Relaxed structures from a DFT study of an adatom of K on free-standing monolayer phosphorene

They can include metastable forms and reference structures, such as a clean host or a free molecule. Learned potentials proposed many of the starting structures, and made any amorphous part.

A slab (KP256, charge +1), relaxed in r2SCAN+rVV10:
257
Lattice="26.3023 0 0 0 36.6953 0 0 0 18" pbc="T T F"
P 1.647 2.735 6.674
P 4.934 2.709 6.703
P 8.222 2.7 6.714
P 11.508 2.698 6.718
P 14.794 2.698 6.718
P 18.081 2.699 6.714
P 21.369 2.708 6.703
P 24.656 2.735 6.674
P 0 4.203 6.676
P 3.301 4.192 6.685
P 6.581 4.173 6.704
P 9.866 4.17 6.71
P 13.151 4.169 6.713
P 16.437 4.169 6.71
P 19.721 4.173 6.704
P 23.002 4.192 6.685
P 1.646 7.302 6.688
P 4.935 7.296 6.693
P 8.221 7.289 6.698
P 11.508 7.285 6.701
P 14.794 7.285 6.701
P 18.081 7.289 6.698
P 21.368 7.296 6.693
P 24.657 7.302 6.688
P 0 8.771 6.679
P 3.293 8.769 6.683
P 6.581 8.763 6.689
P 9.866 8.757 6.693
P 13.151 8.756 6.694
P 16.436 8.757 6.693
P 19.722 8.763 6.689
P 23.01 8.768 6.683
P 1.645 11.881 6.68
P 4.934 11.88 6.681
P 8.221 11.877 6.683
P 11.508 11.875 6.684
P 14.795 11.875 6.684
P 18.081 11.877 6.683
P 21.369 11.88 6.681
P 24.658 11.881 6.68
P 6.578 13.349 6.677
P 9.865 13.347 6.679
P 13.151 13.346 6.68
P 16.437 13.347 6.679
P 19.724 13.349 6.677
P 0 13.351 6.674
P 3.29 13.35 6.675
P 23.013 13.35 6.675
P 1.645 16.466 6.674
P 4.933 16.465 6.674
P 8.221 16.465 6.675
P 11.508 16.465 6.676
P 14.794 16.465 6.676
P 18.081 16.465 6.675
P 21.369 16.465 6.674
P 24.658 16.466 6.673
P 0 17.935 6.674
P 3.289 17.935 6.674
P 6.577 17.936 6.675
P 9.865 17.936 6.675
P 13.151 17.936 6.676
P 16.438 17.936 6.675
P 19.725 17.936 6.675
P 23.013 17.935 6.674
P 1.645 21.05 6.674
P 24.657 21.05 6.674
P 4.935 21.051 6.676
P 8.222 21.053 6.678
P 11.508 21.055 6.679
P 14.794 21.055 6.679
P 18.08 21.053 6.678
P 21.368 21.051 6.676
P 0 22.519 6.68
P 3.289 22.52 6.681
P 6.578 22.523 6.682
P 9.865 22.525 6.683
P 13.151 22.526 6.683
P 16.438 22.525 6.683
P 19.725 22.523 6.682
P 23.013 22.52 6.681
P 1.647 25.629 6.679
P 4.938 25.634 6.684
P 8.223 25.642 6.69
P 11.509 25.645 6.692
P 14.794 25.645 6.692
P 18.079 25.642 6.69
P 21.365 25.634 6.685
P 24.655 25.629 6.679
P 0 27.096 6.685
P 3.291 27.1 6.689
P 6.578 27.109 6.694
P 9.865 27.115 6.698
P 13.151 27.117 6.699
P 16.438 27.115 6.698
P 19.725 27.109 6.694
P 23.012 27.1 6.689
P 1.657 30.196 6.672
P 4.941 30.222 6.693
P 8.224 30.23 6.704
P 11.509 30.232 6.709
P 14.794 30.232 6.709
P 18.079 30.23 6.704
P 21.362 30.222 6.693
P 24.646 30.196 6.672
P 0 31.65 6.653
P 3.289 31.682 6.687
P 6.579 31.699 6.705
P 9.865 31.703 6.713
P 13.151 31.704 6.716
P 16.437 31.703 6.712
P 19.723 31.699 6.705
P 23.014 31.682 6.687
P 1.65 34.824 6.666
P 4.936 34.814 6.699
P 8.223 34.813 6.714
P 11.509 34.813 6.72
P 14.794 34.813 6.721
P 18.08 34.812 6.715
P 21.366 34.814 6.699
P 24.653 34.824 6.666
P 0 36.285 6.657
P 3.296 36.29 6.692
P 6.58 36.285 6.709
P 9.866 36.284 6.719
P 13.151 36.285 6.722
P 16.437 36.284 6.718
P 19.722 36.285 6.709
P 23.006 36.29 6.692
P 0 0.469 8.722
P 0 32.479 8.739
P 1.637 33.951 8.733
P 24.665 33.951 8.734
P 3.28 0.426 8.78
P 6.573 0.412 8.801
P 9.863 0.41 8.811
P 13.151 0.41 8.815
P 16.44 0.409 8.81
P 19.729 0.412 8.801
P 23.022 0.426 8.78
P 1.654 1.916 8.766
P 4.933 1.888 8.798
P 8.219 1.882 8.808
P 11.507 1.882 8.812
P 14.796 1.882 8.813
P 18.083 1.882 8.808
P 21.369 1.888 8.798
P 24.648 1.916 8.766
P 0 5.018 8.769
P 3.287 5.013 8.776
P 6.575 5.005 8.792
P 9.863 5 8.798
P 13.151 4.999 8.801
P 16.439 5 8.798
P 19.728 5.005 8.792
P 23.015 5.013 8.776
P 1.645 6.485 8.78
P 4.934 6.479 8.786
P 8.22 6.473 8.792
P 11.508 6.471 8.796
P 14.795 6.47 8.796
P 18.082 6.473 8.793
P 21.368 6.479 8.787
P 24.657 6.485 8.78
P 0 9.594 8.769
P 3.289 9.594 8.772
P 6.577 9.591 8.777
P 9.864 9.589 8.781
P 13.151 9.588 8.782
P 16.439 9.589 8.781
P 19.726 9.591 8.777
P 23.014 9.594 8.772
P 1.645 11.063 8.772
P 4.934 11.062 8.774
P 8.221 11.06 8.776
P 11.508 11.058 8.777
P 14.795 11.058 8.777
P 18.081 11.06 8.776
P 21.369 11.062 8.774
P 24.658 11.063 8.772
P 0 14.175 8.764
P 3.289 14.175 8.765
P 6.577 14.174 8.767
P 9.864 14.174 8.768
P 13.151 14.173 8.769
P 16.438 14.174 8.768
P 19.726 14.174 8.767
P 23.014 14.175 8.765
P 1.644 15.644 8.764
P 4.933 15.644 8.765
P 8.221 15.644 8.766
P 11.508 15.644 8.767
P 14.795 15.644 8.767
P 18.082 15.644 8.766
P 21.37 15.644 8.765
P 24.658 15.644 8.764
P 0 18.756 8.764
P 3.289 18.757 8.765
P 6.577 18.757 8.766
P 9.865 18.758 8.767
P 13.151 18.758 8.767
P 16.438 18.757 8.767
P 19.725 18.757 8.766
P 23.014 18.757 8.765
P 1.644 20.226 8.764
P 4.933 20.226 8.765
P 8.221 20.227 8.767
P 11.508 20.228 8.768
P 14.795 20.228 8.768
P 18.082 20.227 8.767
P 21.37 20.226 8.765
P 24.658 20.226 8.764
P 0 23.337 8.772
P 3.289 23.338 8.773
P 6.578 23.34 8.775
P 9.865 23.343 8.776
P 13.151 23.344 8.777
P 16.438 23.343 8.776
P 19.724 23.34 8.775
P 23.013 23.338 8.773
P 1.644 24.806 8.769
P 4.933 24.808 8.774
P 8.22 24.812 8.778
P 11.508 24.814 8.78
P 14.795 24.814 8.78
P 18.082 24.812 8.778
P 21.369 24.808 8.774
P 24.658 24.806 8.768
P 0 27.914 8.776
P 3.291 27.919 8.781
P 6.577 27.927 8.788
P 9.864 27.931 8.792
P 13.151 27.932 8.794
P 16.439 27.93 8.792
P 19.725 27.927 8.787
P 23.012 27.919 8.781
P 1.643 29.383 8.766
P 4.931 29.393 8.782
P 8.219 29.4 8.792
P 11.507 29.402 8.797
P 14.796 29.402 8.798
P 18.083 29.4 8.792
P 21.372 29.393 8.782
P 24.659 29.383 8.766
P 3.296 32.503 8.783
P 6.576 32.517 8.8
P 9.863 32.518 8.808
P 13.151 32.518 8.811
P 16.44 32.518 8.807
P 19.727 32.517 8.8
P 23.006 32.503 8.783
P 4.93 33.987 8.789
P 8.219 33.99 8.806
P 11.507 33.99 8.812
P 14.796 33.99 8.812
P 18.084 33.99 8.807
P 21.373 33.987 8.789
K 0 35.224 11.347

A slab (KP144, net moment 1 μB), relaxed in rev-vdW-DF2:
145
Lattice="19.8523 0 0 0 27.2467 0 0 0 18" pbc="T T F"
P 18.198 20.806 6.642
P 0 22.299 6.64
P 16.543 22.299 6.64
P 18.198 25.382 6.64
P 18.198 2.712 6.712
P 1.654 11.728 6.744
P 4.963 11.727 6.749
P 8.272 11.727 6.75
P 11.581 11.727 6.749
P 14.89 11.728 6.744
P 18.198 11.728 6.742
P 0 13.22 6.721
P 3.308 13.22 6.725
P 6.617 13.22 6.728
P 9.926 13.22 6.728
P 13.235 13.22 6.725
P 16.544 13.22 6.721
P 1.655 16.272 6.681
P 4.964 16.276 6.687
P 8.272 16.28 6.689
P 11.579 16.276 6.687
P 14.888 16.272 6.681
P 18.198 16.269 6.677
P -0.001 17.762 6.665
P 3.308 17.767 6.673
P 6.616 17.773 6.679
P 9.927 17.773 6.679
P 13.235 17.767 6.673
P 16.544 17.762 6.665
P 1.663 20.817 6.651
P 4.963 20.84 6.673
P 8.272 20.841 6.676
P 11.581 20.84 6.673
P 14.881 20.817 6.651
P 3.303 22.327 6.678
P 6.616 22.335 6.688
P 9.927 22.335 6.688
P 13.24 22.327 6.678
P 1.653 25.377 6.692
P 4.96 25.382 6.713
P 8.272 25.381 6.72
P 11.583 25.382 6.713
P 14.891 25.377 6.692
P 0 26.868 6.677
P 3.304 26.874 6.725
P 6.616 26.875 6.739
P 9.927 26.875 6.739
P 13.24 26.874 6.725
P 16.544 26.868 6.677
P 1.649 2.679 6.756
P 4.96 2.662 6.777
P 8.272 2.66 6.781
P 11.583 2.663 6.777
P 14.895 2.679 6.757
P 0.009 4.189 6.757
P 3.311 4.16 6.779
P 6.617 4.153 6.789
P 9.926 4.153 6.789
P 13.233 4.16 6.779
P 16.534 4.189 6.757
P 1.654 7.2 6.786
P 4.961 7.193 6.793
P 8.272 7.19 6.796
P 11.582 7.193 6.793
P 14.89 7.2 6.786
P 18.198 7.203 6.78
P 0.001 8.693 6.774
P 3.31 8.689 6.781
P 6.618 8.683 6.784
P 9.926 8.683 6.784
P 13.234 8.689 6.781
P 16.543 8.693 6.774
P 16.557 0.413 8.815
P 19.839 0.413 8.815
P 18.198 1.912 8.844
P -0.001 14.027 8.842
P 3.307 14.028 8.843
P 6.617 14.029 8.844
P 9.926 14.029 8.844
P 13.237 14.028 8.843
P 16.545 14.027 8.842
P 1.652 15.519 8.821
P 4.962 15.52 8.823
P 8.272 15.521 8.824
P 11.582 15.52 8.823
P 14.891 15.519 8.821
P 18.198 15.519 8.82
P -0.001 18.551 8.794
P 3.306 18.557 8.799
P 6.616 18.562 8.803
P 9.927 18.562 8.802
P 13.237 18.557 8.799
P 16.545 18.551 8.794
P 1.65 20.044 8.786
P 14.894 20.044 8.786
P 18.198 20.041 8.783
P 4.959 20.052 8.798
P 8.272 20.054 8.8
P 11.585 20.052 8.798
P 0.006 23.053 8.787
P 3.301 23.087 8.819
P 6.614 23.09 8.825
P 9.929 23.09 8.825
P 13.242 23.087 8.819
P 16.537 23.053 8.787
P 18.198 24.519 8.752
P 1.636 24.57 8.817
P 4.956 24.582 8.834
P 8.272 24.583 8.84
P 11.588 24.582 8.834
P 14.907 24.57 8.818
P 3.299 0.372 8.87
P 6.614 0.37 8.881
P 9.929 0.37 8.881
P 13.244 0.372 8.869
P 1.655 1.88 8.888
P 4.957 1.864 8.899
P 8.272 1.864 8.902
P 11.586 1.864 8.899
P 14.889 1.88 8.888
P 3.303 4.927 8.914
P 6.615 4.922 8.92
P 9.929 4.923 8.92
P 13.241 4.928 8.914
P 16.547 4.936 8.904
P 19.848 4.936 8.904
P 1.652 6.425 8.919
P 4.961 6.418 8.923
P 8.272 6.416 8.925
P 11.583 6.418 8.923
P 14.891 6.425 8.919
P 18.198 6.43 8.916
P -0.001 9.485 8.901
P 3.307 9.485 8.903
P 6.616 9.482 8.904
P 9.927 9.482 8.904
P 13.237 9.485 8.903
P 16.545 9.485 8.901
P 1.653 10.978 8.886
P 4.962 10.977 8.887
P 8.272 10.975 8.887
P 11.581 10.977 8.887
P 14.891 10.978 8.886
P 18.198 10.979 8.885
K 18.198 26.376 11.36

A slab (KP256, net moment 1 μB), relaxed in r2SCAN+rVV10:
257
Lattice="26.3023 0 0 0 36.6953 0 0 0 18" pbc="T T F"
P 24.658 2.775 6.749
P 1.65 30.207 6.713
P 4.93 30.226 6.735
P 8.218 30.227 6.742
P 11.507 30.227 6.746
P 14.796 30.227 6.743
P 18.085 30.226 6.735
P 21.365 30.207 6.713
P 24.658 30.196 6.703
P -0.001 31.667 6.678
P 3.282 31.692 6.717
P 6.573 31.698 6.732
P 9.863 31.698 6.738
P 13.152 31.698 6.738
P 16.441 31.698 6.732
P 19.733 31.692 6.717
P 23.016 31.667 6.678
P 1.643 34.823 6.702
P 4.929 34.827 6.728
P 8.218 34.827 6.742
P 11.507 34.827 6.747
P 14.796 34.827 6.742
P 18.086 34.828 6.728
P 21.372 34.823 6.702
P 24.658 34.828 6.651
P 0 36.292 6.683
P 3.283 36.298 6.734
P 19.731 36.298 6.734
P 23.015 36.292 6.683
P 1.637 2.744 6.792
P 4.928 2.729 6.816
P 8.218 2.728 6.826
P 11.507 2.728 6.83
P 14.797 2.727 6.826
P 18.086 2.729 6.816
P 21.377 2.744 6.792
P 0.008 4.23 6.823
P 3.288 4.203 6.846
P 19.727 4.203 6.846
P 23.007 4.23 6.823
P 1.644 25.612 6.809
P 4.931 25.618 6.815
P 8.219 25.622 6.819
P 11.507 25.623 6.82
P 14.796 25.622 6.819
P 18.083 25.618 6.815
P 21.37 25.612 6.809
P 24.658 25.609 6.806
P -0.001 27.079 6.769
P 3.286 27.085 6.778
P 6.573 27.091 6.786
P 9.863 27.093 6.789
P 13.152 27.093 6.789
P 16.441 27.091 6.786
P 19.729 27.085 6.778
P 23.016 27.079 6.769
P 6.574 36.299 6.755
P 9.863 36.298 6.763
P 13.152 36.298 6.763
P 16.441 36.299 6.754
P 6.574 4.198 6.86
P 9.863 4.198 6.866
P 13.152 4.197 6.866
P 16.441 4.198 6.86
P 1.642 7.323 6.933
P 4.929 7.316 6.943
P 8.218 7.311 6.95
P 14.797 7.312 6.95
P 18.086 7.316 6.943
P 21.372 7.322 6.933
P 24.658 7.326 6.926
P 1.643 21.026 6.934
P 4.931 21.027 6.936
P 8.219 21.029 6.938
P 11.507 21.03 6.939
P 14.796 21.029 6.938
P 18.084 21.027 6.936
P 21.372 21.026 6.934
P 24.658 21.025 6.933
P -0.001 22.494 6.894
P 3.286 22.495 6.897
P 6.574 22.497 6.9
P 9.863 22.498 6.901
P 13.152 22.498 6.901
P 16.44 22.497 6.9
P 19.728 22.495 6.897
P 23.015 22.494 6.894
P 11.507 7.31 6.952
P 0 8.792 6.967
P 3.288 8.787 6.975
P 6.575 8.781 6.981
P 9.863 8.779 6.984
P 13.151 8.779 6.984
P 16.44 8.781 6.98
P 19.727 8.787 6.974
P 23.014 8.792 6.967
P 1.643 11.886 7.023
P 4.93 11.885 7.028
P 8.219 11.883 7.032
P 11.507 11.882 7.033
P 14.796 11.883 7.031
P 18.084 11.885 7.027
P 21.372 11.886 7.022
P 24.658 11.887 7.02
P 0 13.355 7.03
P 3.287 13.354 7.034
P 6.575 13.352 7.038
P 9.863 13.351 7.04
P 13.151 13.351 7.04
P 16.439 13.352 7.038
P 19.728 13.354 7.033
P 23.015 13.355 7.03
P 1.643 16.453 7.021
P 4.93 16.453 7.024
P 8.219 16.453 7.027
P 11.507 16.452 7.027
P 14.796 16.453 7.026
P 18.084 16.453 7.024
P 21.372 16.453 7.021
P 24.658 16.453 7.019
P -0.001 17.921 7
P 3.287 17.921 7.002
P 6.575 17.921 7.005
P 9.863 17.921 7.007
P 13.151 17.921 7.007
P 16.44 17.921 7.005
P 19.728 17.921 7.002
P 23.015 17.921 7
P 24.658 33.941 8.738
P 3.276 0.388 8.846
P 19.738 0.388 8.846
P 23.028 0.421 8.791
P 26.289 0.421 8.791
P 24.658 1.895 8.834
P -0.002 27.946 8.849
P 23.017 27.946 8.849
P 1.637 29.416 8.823
P 4.925 29.421 8.836
P 8.216 29.423 8.842
P 11.507 29.423 8.844
P 14.799 29.423 8.842
P 18.09 29.421 8.836
P 21.377 29.416 8.823
P 24.658 29.413 8.82
P 0.004 32.494 8.781
P 3.278 32.523 8.812
P 6.568 32.524 8.823
P 9.86 32.523 8.829
P 13.154 32.523 8.829
P 16.447 32.524 8.823
P 19.737 32.523 8.812
P 23.011 32.494 8.781
P 1.625 33.984 8.797
P 4.921 33.992 8.817
P 8.214 33.992 8.829
P 11.507 33.991 8.833
P 14.8 33.992 8.829
P 18.093 33.992 8.817
P 21.389 33.984 8.797
P 6.568 0.388 8.862
P 9.861 0.389 8.87
P 13.154 0.389 8.869
P 16.446 0.388 8.862
P 1.641 1.868 8.874
P 4.922 1.856 8.889
P 8.214 1.857 8.898
P 11.507 1.857 8.901
P 14.8 1.857 8.898
P 18.092 1.856 8.889
P 21.373 1.868 8.874
P 1.641 24.844 8.926
P 4.929 24.845 8.927
P 8.217 24.847 8.929
P 11.507 24.847 8.93
P 14.797 24.847 8.929
P 18.086 24.845 8.928
P 21.373 24.844 8.926
P 24.658 24.843 8.925
P 3.283 27.951 8.855
P 6.571 27.955 8.861
P 9.861 27.955 8.865
P 13.153 27.955 8.865
P 16.444 27.955 8.861
P 19.732 27.951 8.855
P 3.28 4.969 8.965
P 6.57 4.965 8.974
P 9.861 4.964 8.979
P 13.153 4.965 8.979
P 16.445 4.965 8.974
P 19.735 4.969 8.965
P 23.02 4.976 8.954
P 26.297 4.976 8.954
P 1.639 6.441 9.006
P 4.926 6.435 9.013
P 8.216 6.434 9.019
P 11.507 6.434 9.021
P 14.799 6.434 9.018
P 18.089 6.435 9.013
P 21.375 6.441 9.006
P 24.658 6.446 9.001
P 1.642 20.253 9.048
P 4.929 20.253 9.048
P 8.218 20.254 9.048
P 11.507 20.254 9.049
P 14.796 20.254 9.048
P 18.085 20.253 9.048
P 21.373 20.253 9.048
P 24.658 20.253 9.048
P -0.001 23.374 8.965
P 3.285 23.375 8.966
P 6.574 23.377 8.968
P 9.863 23.379 8.968
P 13.152 23.379 8.968
P 16.441 23.377 8.968
P 19.729 23.375 8.966
P 23.016 23.374 8.965
P -0.002 9.569 9.083
P 3.284 9.568 9.085
P 6.572 9.565 9.088
P 9.862 9.564 9.09
P 13.152 9.564 9.09
P 16.442 9.565 9.088
P 19.73 9.568 9.085
P 23.016 9.569 9.082
P 1.641 11.039 9.108
P 4.929 11.037 9.111
P 8.218 11.035 9.113
P 11.507 11.034 9.114
P 14.797 11.035 9.113
P 18.086 11.037 9.11
P 21.373 11.039 9.107
P 24.658 11.04 9.107
P -0.001 14.175 9.126
P 3.285 14.175 9.128
P 6.573 14.175 9.129
P 9.863 14.175 9.131
P 13.152 14.175 9.131
P 16.441 14.175 9.129
P 19.729 14.175 9.127
P 23.016 14.175 9.126
P 1.642 15.647 9.121
P 4.929 15.647 9.123
P 8.218 15.646 9.125
P 11.507 15.646 9.125
P 14.796 15.646 9.124
P 18.085 15.646 9.123
P 21.373 15.647 9.121
P 24.658 15.647 9.121
P -0.001 18.782 9.079
P 3.286 18.783 9.08
P 6.574 18.783 9.081
P 9.863 18.784 9.081
P 13.152 18.784 9.081
P 16.441 18.783 9.08
P 19.729 18.783 9.08
P 23.016 18.782 9.079
K 24.659 35.827 11.349

A slab (KP144, charge -1), relaxed in rev-vdW-DF2:
145
Lattice="19.8523 0 0 0 27.2467 0 0 0 18" pbc="T T F"
P 1.652 2.686 6.725
P 18.2 2.686 6.725
P 1.66 20.796 6.74
P 18.191 20.795 6.741
P 0 22.274 6.691
P 3.299 22.305 6.74
P 16.553 22.305 6.742
P 1.651 25.37 6.674
P 4.954 25.366 6.741
P 14.898 25.365 6.743
P 18.2 25.37 6.675
P 0 26.857 6.657
P 3.303 26.862 6.725
P 16.549 26.862 6.726
P 4.953 2.658 6.769
P 8.27 2.651 6.784
P 11.583 2.651 6.785
P 14.899 2.658 6.771
P 6.614 4.143 6.787
P 9.926 4.143 6.792
P 13.239 4.143 6.788
P 0 4.177 6.754
P 3.313 4.166 6.763
P 16.539 4.166 6.764
P 1.652 7.207 6.785
P 4.96 7.202 6.797
P 8.27 7.197 6.807
P 11.583 7.197 6.808
P 14.892 7.202 6.799
P 18.2 7.207 6.786
P 0 8.699 6.797
P 3.307 8.696 6.801
P 6.617 8.691 6.809
P 9.927 8.687 6.813
P 13.236 8.691 6.811
P 16.545 8.696 6.803
P 1.652 11.741 6.806
P 4.96 11.741 6.811
P 8.271 11.741 6.817
P 11.582 11.741 6.818
P 14.892 11.741 6.814
P 18.199 11.741 6.807
P 0 13.232 6.804
P 3.306 13.232 6.806
P 6.615 13.232 6.813
P 9.927 13.233 6.817
P 13.237 13.232 6.816
P 16.546 13.232 6.808
P 1.653 16.274 6.792
P 4.961 16.279 6.8
P 8.271 16.285 6.806
P 11.582 16.285 6.807
P 14.891 16.279 6.802
P 18.199 16.274 6.794
P 0 17.765 6.775
P 3.305 17.767 6.782
P 6.614 17.774 6.794
P 9.927 17.777 6.801
P 13.239 17.774 6.797
P 16.547 17.768 6.784
P 4.961 20.823 6.765
P 8.27 20.83 6.779
P 11.583 20.83 6.78
P 14.892 20.823 6.767
P 6.612 22.319 6.768
P 9.926 22.322 6.775
P 13.241 22.32 6.77
P 8.269 25.364 6.764
P 11.583 25.364 6.764
P 6.612 26.856 6.758
P 9.926 26.856 6.769
P 13.24 26.856 6.759
P 0 0.43 8.806
P 0 23.062 8.843
P 1.638 24.562 8.821
P 18.215 24.562 8.823
P 3.284 0.378 8.878
P 6.606 0.374 8.896
P 9.926 0.373 8.904
P 13.246 0.373 8.897
P 16.568 0.379 8.879
P 1.656 1.897 8.871
P 4.948 1.864 8.904
P 8.266 1.864 8.911
P 11.586 1.864 8.912
P 14.905 1.863 8.905
P 18.197 1.898 8.872
P 0 4.924 8.913
P 3.3 4.92 8.912
P 6.61 4.914 8.922
P 9.926 4.913 8.925
P 13.242 4.914 8.924
P 16.553 4.919 8.914
P 1.651 6.415 8.923
P 4.956 6.408 8.927
P 8.268 6.404 8.932
P 11.584 6.404 8.933
P 14.896 6.408 8.929
P 18.201 6.415 8.924
P 0 9.466 8.943
P 3.305 9.466 8.942
P 6.613 9.466 8.942
P 9.926 9.465 8.943
P 13.239 9.466 8.945
P 16.548 9.466 8.944
P 1.652 10.959 8.945
P 4.959 10.958 8.944
P 8.27 10.957 8.946
P 11.582 10.957 8.947
P 14.894 10.958 8.947
P 18.201 10.959 8.946
P 0 14.016 8.943
P 3.304 14.017 8.942
P 6.614 14.018 8.943
P 9.926 14.02 8.944
P 13.238 14.019 8.945
P 16.548 14.017 8.944
P 1.652 15.509 8.938
P 4.958 15.509 8.938
P 8.269 15.511 8.938
P 11.583 15.511 8.939
P 14.894 15.51 8.94
P 18.201 15.509 8.94
P 0 18.558 8.914
P 3.302 18.563 8.916
P 6.611 18.57 8.921
P 9.926 18.572 8.925
P 13.241 18.57 8.923
P 16.551 18.564 8.918
P 1.648 20.052 8.9
P 4.952 20.058 8.907
P 8.267 20.062 8.913
P 11.585 20.062 8.914
P 14.9 20.059 8.909
P 18.205 20.052 8.902
P 3.302 23.093 8.885
P 6.606 23.105 8.899
P 9.926 23.104 8.904
P 13.246 23.105 8.901
P 16.551 23.093 8.887
P 4.948 24.596 8.883
P 8.266 24.594 8.897
P 11.586 24.595 8.898
P 14.905 24.597 8.885
K 0.004 25.794 11.343
